Relaxed structures: amorphous Hf78Al22 oxynitride with 50% N

A learned potential made each cell by melting and quenching, and DFT then relaxed it at 0 K.

A cell of the glass, with its volume free (Al9Hf32N31O31), relaxed in r2SCAN+rVV10:
103
Lattice="10.7682 0 0 0 10.7682 0 0 0 10.7682" pbc="T T T"
Hf 0.817 10.639 0.145
N 7.929 7.887 0.236
N 4.651 7.966 0.172
Hf 8.339 9.899 0.339
O 3.662 4.977 0.353
O 1.091 3.874 0.515
N 6.463 0.171 0.563
O 2.763 0.751 0.616
Hf 2.977 2.826 0.799
N 1.122 6.841 0.761
Al 9.711 2.075 0.901
Hf 6.713 3.484 0.957
N 6.352 5.517 1.051
O 9.399 5.84 1.068
Al 0.264 5.234 1.209
N 9.699 0.26 1.625
N 4.836 2.657 1.807
Al 4.642 5.47 1.791
O 1.389 9.793 1.926
Hf 7.774 6.757 2.075
Al 4.757 8.199 2.109
N 4.457 10.008 2.111
Hf 5.955 0.839 2.419
O 10.145 2.844 2.466
N 3.606 6.82 2.61
Al 1.748 6.905 2.567
N 7.401 2.6 2.715
Hf 2.799 0.217 2.782
N 2.313 2.298 2.784
O 0.823 5.353 2.867
N 8.886 8.256 3.145
Hf 10.508 9.512 3.086
N 6.126 7.633 3.247
O 7.463 0.023 3.53
O 5.147 4.838 3.495
Hf 9.076 1.535 3.68
O 8.367 5.549 3.725
Hf 1.054 3.584 3.764
Hf 4.149 2.995 3.938
N 0.786 7.832 3.857
O 4.445 0.919 4.015
Hf 7.169 3.929 4.238
Al 4.757 6.545 4.261
Hf 7.246 8.973 4.483
O 2.435 9.855 4.453
Hf 9.802 6.845 4.556
O 10.335 10.763 4.602
N 2.694 4.029 4.851
O 0.007 2.396 4.967
O 5.752 2.875 5.226
N 8.301 2.593 5.276
Al 1.967 8.187 5.311
O 10.65 5.068 5.446
N 3.322 6.864 5.5
O 5.341 9.032 5.499
Hf 4.031 10.529 5.686
O 5.748 6.144 5.821
N 8.387 7.79 5.82
O 2.57 1.294 6.135
Al 9.711 3.52 6.117
O 7.524 10.549 6.19
Hf 0.607 0.946 6.317
Al 6.854 1.646 6.302
Hf 2.983 5.048 6.515
O 0.549 7.73 6.47
O 5.167 0.998 6.786
N 8.734 4.88 7.033
Hf 7.296 6.364 7.037
N 2.887 9.143 6.96
Hf 4.465 7.782 7.052
O 4.161 3.645 7.404
O 10.206 10.292 7.401
N 10.541 2.475 7.501
Hf 10.56 6.038 7.479
Hf 8.192 9.217 7.533
O 1.39 4.778 7.679
N 7.619 2.181 7.965
Hf 3.411 1.58 8.051
N 6.43 8.048 8.055
Hf 1.158 9.12 8.151
O 1.616 0.418 8.323
O 9.156 7.35 8.37
N 3.807 6.355 8.515
Hf 9.429 1.159 8.699
Hf 8.129 3.994 8.849
N 6.592 5.335 8.867
O 0.992 7.193 8.951
N 4.586 0.406 9.178
Hf 4.548 4.487 9.167
N 7.998 10.486 9.167
Hf 0.821 3.419 9.256
O 10.124 5 9.352
Hf 6.434 1.137 9.467
N 2.815 2.97 9.459
O 5.687 3.001 10.007
Hf 6.302 7.141 9.958
O 2.379 9.174 9.994
N 10.32 9.293 10.139
N 0.027 1.662 10.214
Hf 2.746 7.102 10.251
Hf 10.022 7.244 10.307
N 8.337 2.728 10.595
Hf 4.199 10.052 10.764

A cell of the glass, with its volume free (Al9Hf32N31O31), relaxed in r2SCAN+rVV10:
103
Lattice="10.8883 0 0 0 10.8883 0 0 0 10.8883" pbc="T T T"
N 2.584 7.444 0.231
Hf 8.759 4.581 0.421
Hf 9.662 9.904 0.528
N 2.129 3.004 0.817
Hf 3.694 9.307 0.792
N 2.894 0.315 0.879
Hf 7.124 7.182 1.071
O 10.8 8.356 1.149
N 10.117 3.169 1.178
N 5.669 10.384 1.225
Hf 6.697 1.18 1.311
Al 3.884 6.443 1.279
O 0.348 0.174 1.439
O 5.058 2.448 1.545
O 7.529 3.302 1.604
Hf 0.747 4.358 1.586
O 8.651 0.426 1.664
Al 3.351 1.911 1.735
N 8.712 6.074 1.745
N 5.08 7.817 1.669
O 5.971 5.506 2.128
Al 5.942 3.777 2.28
O 0.703 6.318 2.629
N 7.742 8.575 2.625
Al 1.045 9.933 2.601
O 2.418 8.819 2.696
Hf 9.176 2.473 2.845
O 3.428 5.74 2.85
Hf 9.783 7.325 2.871
Hf 5.772 9.167 3.012
O 7.302 1.397 3.416
N 2.927 2.354 3.481
O 0.067 3.619 3.509
N 10.335 9.33 3.515
Hf 8.542 10.306 3.572
Hf 2.167 6.972 3.912
Hf 5.192 5.783 4.034
O 4.674 10.799 4.006
N 5.572 3.687 4.117
O 1.612 10.827 4.124
O 9.993 1.061 4.22
Hf 1.136 1.999 4.193
O 4.301 7.925 4.213
N 8.682 3.354 4.733
Al 6.992 2.667 4.773
N 9.478 6.543 4.774
Hf 4.335 1.932 4.876
O 1.429 5.411 4.959
Hf 3.37 9.606 5.004
N 7.534 9.594 5.148
Hf 10.322 4.77 5.312
O 6.383 6.782 5.36
Hf 0.207 9.754 5.384
N 1.662 8.344 5.5
O 3.887 5.913 5.728
Hf 8.255 7.683 5.905
N 6.109 1.619 6.002
N 0.915 2.926 5.988
Hf 9.619 2.049 6.235
O 3.073 0.241 6.394
Hf 2.463 4.628 6.541
Al 5.006 7.238 6.472
N 4.793 9.086 6.568
N 3.577 2.848 6.659
Hf 6.479 10.476 6.694
N 0.09 0.443 6.811
N 9.958 8.712 6.769
O 9.631 3.847 7.107
O 0.533 5.571 7.274
Hf 1.792 1.57 7.413
O 8.061 6.397 7.522
Hf 0.738 7.588 7.505
N 8.419 1.15 7.633
Hf 5.209 2.295 7.858
O 5.372 6.398 8.043
N 7.606 9.333 8.142
Hf 9.601 10.411 8.093
N 2.55 8.112 8.173
Hf 3.655 9.92 8.207
N 5.36 0.31 8.387
O 6.714 3.616 8.388
O 2.821 5.247 8.451
Al 6.842 5.449 8.496
Hf 10.777 4.29 8.839
O 2.149 0.252 8.996
Al 7.937 2.309 8.968
N 1.26 2.834 9.026
Hf 8.564 7.671 9.132
Hf 3.724 7.016 9.347
N 10.595 7.957 9.327
O 4.229 2.587 9.567
O 9.1 3.441 9.579
N 4.657 8.916 9.803
Hf 6.391 10.053 9.846
O 10.34 0.122 9.895
Hf 2.962 3.898 10.022
N 7.539 6.019 10.13
O 7.213 1.234 10.245
Hf 1.324 1.143 10.721
N 0.223 5.379 10.657
O 4.177 5.361 10.799
Al 0.709 7.251 10.818
N 7.971 8.837 10.764

A cell of the glass, with its volume free (Al9Hf32N31O31), relaxed in r2SCAN+rVV10:
103
Lattice="10.7781 0 0 0 10.7781 0 0 0 10.7781" pbc="T T T"
Hf 6.914 3.472 0.006
N 9.038 3.942 0.052
Hf 0.169 10.104 0.333
N 7.458 1.464 0.441
N 3.598 0.198 0.485
N 4.925 2.826 0.622
N 2.125 3.198 0.757
Hf 8.592 5.951 0.958
Al 6.665 8.508 1.044
Hf 5.464 0.859 1.125
O 1.433 6.894 1.232
O 10.138 1.532 1.548
O 5.046 7.831 1.601
Hf 2.975 8.223 1.59
O 3.752 5.15 1.737
O 7.275 4.459 1.849
N 1.464 9.73 1.941
Hf 8.437 0.332 1.997
Hf 5.718 5.714 2.053
O 9.965 6.305 2.238
Hf 0.639 3.206 2.347
N 7.345 7.182 2.332
O 6.734 9.87 2.304
Hf 3.678 3.085 2.387
O 9.57 9.432 2.36
Hf 2.874 0.202 2.793
N 4.653 1.304 2.904
Al 0.858 6.658 2.903
O 7.313 1.593 3.244
N 1.996 2.027 3.249
O 2.614 7.256 3.348
N 1.344 4.887 3.437
O 3.996 9.398 3.484
Al 0.271 9.788 3.492
Hf 8.986 7.657 3.632
Hf 5.836 8.328 3.777
N 4.64 3.853 4.045
O 5.129 6.45 3.954
N 0.226 8.059 4.07
Hf 3.153 5.578 4.192
N 10.439 3.033 4.329
N 9.961 0.355 4.476
Hf 8.513 2.373 4.575
O 1.816 10.43 4.555
Hf 5.44 1.875 4.713
O 9.48 5.975 4.707
Hf 1.024 1.608 5.105
N 7.573 8.037 5.147
Hf 0.309 4.687 5.428
Al 3.48 9.699 5.377
N 7.333 3.911 5.464
Al 5.474 4.567 5.616
O 5.059 8.784 5.632
N 4.133 0.65 5.718
Al 0.937 8.009 5.727
O 1.571 6.315 5.788
N 7.682 1.232 6.099
O 3.749 5.279 6.146
Hf 8.065 5.954 6.13
N 1.682 3.301 6.397
Hf 9.411 10.714 6.398
O 6.074 5.897 6.645
N 2.44 8.676 6.647
N 5.08 3.007 6.692
O 10.541 8.958 6.754
O 9.644 4.809 6.939
Hf 6.521 8.607 7.027
N 0.401 0.851 7.087
Hf 7.135 2.797 7.338
Al 3.389 3.816 7.317
Hf 3.243 6.849 7.446
Hf 4.442 1.195 7.693
N 7.914 7.048 7.924
O 8.172 9.703 7.924
Al 1.196 2.358 8.005
Hf 1.239 9.949 8.004
O 5.717 10.327 8.082
N 5.007 7.779 8.331
O 1.772 6.018 8.495
O 3.114 10.587 8.476
O 8.624 1.711 8.624
O 4.197 5.029 8.554
O 7.458 4.33 8.739
N 2.982 2.534 8.775
Hf 6.123 6.115 8.81
O 6.047 1.911 8.928
O 0.066 3.297 8.982
Hf 9.533 4.81 8.97
Hf 9.006 8.25 9.283
Hf 7.337 0.263 9.38
N 0.294 8.829 9.485
Hf 4.298 9.408 9.599
N 0.824 0.839 9.922
N 9.896 6.458 10.062
Hf 1.166 7.066 10.051
Hf 9.775 2.023 10.284
N 2.978 8.063 10.273
Al 2.468 1.592 10.438
Hf 3.796 4.299 10.495
O 7.541 7.573 10.559
O 6.043 9.812 10.638
N 8.92 10.2 10.613
N 5.736 5.338 10.696

A cell of the glass, with its volume free (Al9Hf32N31O31), relaxed in r2SCAN+rVV10:
103
Lattice="10.8657 0 0 0 10.8657 0 0 0 10.8657" pbc="T T T"
N 9.577 2.739 0.04
Hf 4.541 7.763 0.021
Hf 2.026 5.714 0.142
N 6.027 6.24 0.086
N 7.42 0.398 0.238
N 6.176 2.933 0.203
N 0.862 7.416 0.258
O 10.627 10.832 0.341
Hf 9.689 7.402 0.4
O 7.846 8.598 0.494
O 3.173 9.047 0.773
O 0.666 4.406 0.994
Hf 1.157 9.399 0.953
N 4.489 0.445 1.095
Hf 4.774 4.409 1.118
Al 6.057 1.362 1.367
Hf 8.939 10.393 1.449
Hf 2.783 1.553 1.662
N 3.256 5.805 1.813
Hf 6.966 6.943 1.845
O 10.222 8.867 1.812
N 8.876 6.299 1.922
Hf 10.1 3.12 2.002
Al 3.95 9.849 2.208
N 5.183 8.144 2.349
O 9.287 1.297 2.404
N 3.778 3.212 2.451
N 2.12 10.578 2.55
O 6.025 5.191 2.574
N 1.032 2.4 2.89
Hf 1.942 4.295 2.914
O 7.83 9.993 3.069
N 6.567 1.79 3.202
O 8.654 3.9 3.198
Hf 4.197 6.606 3.507
O 0.259 5.278 3.592
Hf 9.198 5.978 3.838
O 4.656 10.22 3.811
Hf 6.719 3.834 3.951
N 7.351 7.182 4.107
Hf 6.353 9.02 4.146
Hf 1.183 0.683 4.154
Hf 8.371 0.845 4.177
N 2.551 7.317 4.33
O 10.227 10.622 4.3
Hf 5.338 1.002 4.756
O 2.395 4.623 4.845
O 10.454 7.512 4.756
O 5.033 5.266 4.983
N 3.348 1.442 5.308
Al 10.696 9.215 5.332
Hf 1.062 6.205 5.486
N 6.911 10.691 5.527
N 5.769 2.868 5.63
N 7.886 4.799 5.557
Hf 3.749 3.417 5.7
N 5.24 8.153 5.687
N 1.564 9.879 5.699
N 8.777 1.913 5.927
Hf 6.521 6.438 5.93
Hf 3.114 8.493 5.863
O 0.932 1.633 6.001
O 10.71 4.598 6.195
Al 2.466 0.405 6.619
O 9.544 9.419 6.653
Hf 10.488 2.676 6.941
Hf 7.369 3.178 6.9
Al 9.32 5.492 7.005
N 2.355 7.005 7.089
Hf 8.267 0.103 7.212
O 10.552 6.924 7.302
O 3.861 10.01 7.376
N 7.972 6.72 7.479
O 3.188 3.773 7.552
Hf 5.587 8.878 7.742
Al 9.05 8.173 7.853
N 5.42 6.789 8.059
O 2.17 0.942 8.249
O 7.18 1.556 8.244
N 8.97 3.966 8.166
O 9.852 0.997 8.265
Hf 3.642 5.808 8.261
N 7.525 9.421 8.403
O 6.149 4.101 8.459
O 0.738 2.931 8.787
Hf 1.052 7.608 8.871
O 4.349 1.704 9.032
Al 2.621 2.693 9.041
O 0.938 5.543 9.215
Hf 7.049 5.801 9.161
O 9.996 8.334 9.355
Al 5.109 3.159 9.548
Hf 0.525 0.832 9.588
N 3.065 7.046 9.73
O 1.599 9.773 9.669
Hf 10.263 4.285 9.756
N 5.193 9.377 9.798
Hf 3.575 10.842 9.797
Hf 7.83 2.111 10.086
N 3.616 4.215 10.084
O 8.938 5.846 10.095
Al 6.986 9.707 10.165
N 2.175 1.566 10.636

A cell of the glass, with its volume free (Al9Hf32N31O31), relaxed in r2SCAN+rVV10:
103
Lattice="10.8253 0 0 0 10.8253 0 0 0 10.8253" pbc="T T T"
Hf 6.548 1.065 0.037
N 5.012 5.518 0.088
N 10.159 7.041 0.216
O 0.482 9.691 0.331
N 8.039 4.326 0.514
N 5.312 2.613 0.676
O 0.018 1.694 0.801
Hf 5.957 7.188 0.804
N 8.35 0.972 1.094
O 2.826 0.742 1.346
Hf 4.099 9.834 1.25
Hf 8.902 5.943 1.435
N 7.922 8.306 1.515
Hf 6.227 4.199 1.674
Hf 3.432 2.678 1.848
Hf 0.57 8.101 1.809
N 5.857 10.76 1.898
Hf 0.889 0.272 1.967
O 10.16 4.376 2.038
Hf 9.052 2.623 2.264
O 6.894 6.095 2.276
N 2.334 9.167 2.256
N 4.871 8.048 2.502
Hf 7.793 10.128 2.469
O 4.416 4.302 2.695
O 1.872 6.671 2.938
O 10.136 6.722 2.949
O 1.777 3.413 2.95
N 10.399 9.477 3.065
N 7.458 3.538 3.257
Hf 0.704 5.086 3.29
Al 5.716 0.979 3.487
N 10.215 1.764 3.699
N 4.167 1.97 3.684
Hf 3.23 7.962 3.737
O 1.681 0.57 3.866
O 7.481 0.907 3.868
Hf 6.204 7.285 3.966
Hf 9.234 7.902 4.334
N 7.419 8.964 4.294
Al 4.426 3.727 4.452
O 4.983 10.644 4.633
Al 3.356 0.537 4.707
O 5.416 5.401 4.694
Hf 1.118 2.467 4.767
O 8.055 6.296 4.765
Hf 0.624 9.826 5.033
Hf 7.216 4.43 5.091
O 2.705 9.474 5.063
N 0.358 4.572 5.214
Hf 8.905 1.39 5.335
N 4.898 7.882 5.44
O 0.018 7.986 5.441
O 5.666 3.108 5.744
N 3.2 4.286 5.798
Hf 6.132 9.635 5.931
O 9.706 10.386 5.899
N 2.615 1.47 6.108
O 2.586 6.902 6.056
N 8.273 3.205 6.342
Al 1.715 5.359 6.288
N 10.685 2.098 6.405
Hf 4.559 5.954 6.587
N 7.374 0.464 6.724
Al 3.468 2.915 7.036
O 1.323 9.946 7.043
Hf 10.07 3.967 7.102
O 6.448 5.548 7.147
Hf 3.056 8.705 7.058
Hf 6.695 2.223 7.416
N 7.296 8.439 7.354
N 4.644 10.015 7.542
Hf 1.192 1.113 7.594
Hf 8.695 9.907 7.716
N 0.731 5.335 7.873
Al 7.464 6.64 8.095
O 4.525 7.475 8.128
O 2.068 2.819 8.196
N 4.72 2.197 8.283
O 8.734 5.362 8.422
N 3.647 5.012 8.466
Al 4.059 0.519 8.709
O 9.833 8.397 8.652
O 10.522 0.118 8.864
N 1.966 8.176 8.953
Hf 5.862 9.044 8.997
Hf 0.338 6.932 9.133
O 2.366 0.247 9.195
N 7.605 2.334 9.335
N 10.234 3.218 9.258
Al 1.124 9.789 9.445
Hf 1.323 4.055 9.53
Al 8.503 3.999 9.618
N 7.717 10.239 9.589
Hf 3.5 6.611 9.723
Hf 4.526 3.715 9.825
N 7.097 7.362 9.818
Hf 9.507 1.373 10.117
O 4.963 10.727 10.137
O 1.684 5.881 10.42
Hf 8.657 8.499 10.469
O 4.547 8.356 10.631
O 2.796 3.364 10.785

A cell of the glass, with its volume free (Al9Hf32N31O31), relaxed in r2SCAN+rVV10:
103
Lattice="10.9099 0 0 0 10.9099 0 0 0 10.9099" pbc="T T T"
Hf 0.892 1.591 0.242
O 6.598 9.828 0.195
O 2.318 3.082 0.304
Hf 4.469 5.847 0.29
Hf 8.349 6.101 0.35
N 3.597 9.093 0.548
N 5.115 4.023 0.646
Hf 0.856 4.855 0.621
O 2.432 6.166 0.617
N 4.69 0.957 0.837
N 8.324 1.048 0.841
Al 3.927 2.678 0.964
O 10.632 3.054 1.006
Hf 6.103 8.145 1.423
N 10.28 5.935 1.547
N 1.721 0.315 1.55
N 0.792 8.471 1.571
Hf 6.578 0.574 1.782
Hf 8.818 2.704 1.942
N 7.807 4.673 1.881
N 7.974 7.554 1.972
O 9.837 10.015 2.097
Hf 3.603 10.569 2.124
N 4.607 6.835 2.319
Hf 2.348 7.186 2.443
Hf 5.891 4.055 2.534
O 1.546 4.915 2.636
O 5.556 9.783 2.586
Hf 9.92 7.931 2.678
Al 0.864 10.082 2.683
O 3.934 3.11 2.773
N 6.83 2.339 2.965
Al 7.761 6.085 3.165
Al 10.785 5.414 3.278
O 2.476 9.162 3.323
Al 9.319 10.764 3.615
N 9.505 1.755 3.684
O 7.531 10.862 3.692
O 0.606 7.022 3.832
N 4.086 0.369 4.072
Hf 2.855 4.155 4.084
O 6.382 5.42 4.139
N 9.132 6.3 4.308
O 6.647 8.059 4.289
O 10.645 4.05 4.381
N 0.596 10.866 4.427
N 2.891 6.237 4.546
Hf 4.835 6.944 4.53
N 9.432 9.097 4.56
Hf 5.848 10.078 4.69
Hf 7.708 1.942 4.845
Hf 0.204 2.018 5.135
N 2.089 2.66 5.141
Hf 2.693 10.127 5.212
N 4.264 8.778 5.405
Hf 4.237 1.82 5.463
N 4.568 3.99 5.486
Hf 8.114 7.957 5.716
N 6.165 1.033 5.83
Hf 9.438 4.908 5.795
Hf 1.421 6.915 5.802
Al 6.249 4.744 5.924
N 7.799 3.692 6.047
Hf 10.51 9.882 6.109
O 1.389 8.83 6.255
O 9.072 0.629 6.38
N 5.493 6.546 6.607
N 3.361 0.5 6.709
N 6.773 9.323 6.688
O 10.473 3.126 6.88
N 0.014 5.822 6.91
Al 5.167 8.416 6.967
O 8.218 6.372 7.056
O 0.581 0.609 7.157
O 9.671 8.431 7.241
O 2.504 6.186 7.41
Hf 4.077 4.782 7.479
Hf 7.058 0.27 7.579
O 2.726 3.324 7.991
Hf 0.865 4.249 8.009
N 6.015 4.303 7.956
Hf 2.271 1.288 8.105
Al 7.729 3.763 8.138
Hf 9.92 1.173 8.432
O 8.185 2.149 8.499
Hf 9.777 6.789 8.522
O 4.32 8.685 8.499
O 5.555 0.527 8.741
Hf 6.408 6.183 8.665
Al 3.086 7.357 8.76
O 8.547 10.574 8.917
O 0.538 2.425 9.156
N 4.274 6.003 9.185
N 8.368 5.242 9.278
O 1.592 8.07 9.308
O 0.302 5.316 9.587
O 2.691 0.245 9.731
Hf 4.682 10.35 10.128
O 9.238 7.874 10.193
N 10.796 10.886 10.183
N 6.36 6.788 10.747
Hf 1.578 9.385 10.787
Hf 8.985 10.122 10.815
